Relaxed crystal structures

Sr3SnI2 (Immm), relaxed in r2SCAN:
{"group": "Immm", "cell": {"a": 4.919, "b": 6.659, "c": 14.983}, "sites": [["Sr", "2a", 0, 0, 0], ["Sr", "4i", 0, 0, 0.3598], ["Sn", "2d", 0.5, 0, 0.5], ["I", "4j", 0.5, 0, 0.1798]]}
